Relaxed crystal structures

Hf4Ru12C3 (P4/mmm), relaxed in r2SCAN:
{"group": "P4/mmm", "cell": {"a": 4.055, "c": 15.892}, "sites": [["Hf", "2g", 0, 0, 0.1274], ["Hf", "2g", 0, 0, 0.3835], ["Ru", "2e", 0, 0.5, 0.5], ["Ru", "2f", 0, 0.5, 0], ["Ru", "2h", 0.5, 0.5, 0.1274], ["Ru", "2h", 0.5, 0.5, 0.3845], ["Ru", "4i", 0, 0.5, 0.2508], ["C", "1c", 0.5, 0.5, 0], ["C", "2h", 0.5, 0.5, 0.2621]]}

LuHfRu2 (Fm-3m), relaxed in r2SCAN:
{"group": "Fm-3m", "cell": {"a": 6.528}, "sites": [["Lu", "4a", 0, 0, 0], ["Hf", "4b", 0.5, 0.5, 0.5], ["Ru", "8c", 0.25, 0.25, 0.25]]}

HfRuGa (P-62m), relaxed in r2SCAN:
{"group": "P-62m", "cell": {"a": 7.04, "c": 3.373}, "sites": [["Hf", "3f", 0.4027, 0, 0], ["Ru", "3g", 0.7411, 0, 0.5], ["Ga", "1a", 0, 0, 0], ["Ga", "2d", "1/3", "2/3", 0.5]]}

Hf2TcRu (Fm-3m), relaxed in r2SCAN:
{"group": "Fm-3m", "cell": {"a": 6.473}, "sites": [["Hf", "8c", 0.25, 0.25, 0.25], ["Tc", "4a", 0, 0, 0], ["Ru", "4b", 0.5, 0.5, 0.5]]}
